Relaxed structures: P63/mmc SrIn2P2(0001) on R-3m GeSb2Te4(0001)

1 cell of SrIn2P2(0001) on 1 of GeSb2Te4(0001), with [2-1-10] along [1-210]; the film is strained by +3.7% and +3.7% in the plane and −2.4% along its normal. The learned potential PET-MAD placed the film on the substrate, for up to three pairs of terminations. DFT then relaxed up to 6 Å on each side of the interface, with the rest of the substrate held and the rest of the film rigid, and the same atoms of each slab alone.

The interface (2 Ge, 6 In, 6 P, 4 Sb, 3 Sr and 8 Te atoms), relaxed in r2SCAN+rVV10:
29
Lattice="4.2598 0 0 -2.1299 3.6891 0 0 0 64" pbc="T T F"
Te 0.002 2.46 6.892
Sb 2.136 1.232 8.591
Te 0.001 0.002 10.601
Ge 0 2.459 12.258
Te 2.13 1.23 13.947
Sb 0 0 15.956
Te 0 2.459 17.655
Te 2.13 1.23 20.611
Sb 0 0 22.311
Te 0 2.459 24.319
Ge 2.13 1.23 26.008
Te 4.253 0.001 27.666
Sb -0.037 2.475 29.661
Te 2.13 1.226 31.433
In 2.112 3.684 33.629
P -0.014 2.452 34.759
Sr 2.123 1.217 36.66
P 2.13 3.672 38.565
In 0 2.442 39.642
In 0 2.441 42.423
P 2.13 3.67 43.5
Sr 2.131 1.21 45.398
P 0 2.44 47.295
In 2.13 3.67 48.372
In 2.131 3.671 51.153
P 0 2.441 52.23
Sr 2.132 1.215 54.145
P 2.13 3.675 56.028
In -0.001 2.439 57.189

The strained slab of P63/mmc SrIn2P2(0001) alone (6 In, 6 P and 3 Sr atoms), relaxed in r2SCAN+rVV10:
15
Lattice="4.2598 0 0 -2.1299 3.6891 0 0 0 38.4" pbc="T T F"
In 2.124 3.664 7.426
P -0.009 2.436 8.532
Sr 2.126 1.204 10.461
P 2.127 3.664 12.368
In -0.003 2.434 13.444
In -0.002 2.432 16.225
P 2.127 3.662 17.302
Sr 2.128 1.202 19.2
P -0.002 2.432 21.098
In 2.127 3.662 22.175
In 2.128 3.662 24.955
P -0.002 2.433 26.033
Sr 2.13 1.207 27.947
P 2.127 3.667 29.83
In -0.003 2.431 30.992
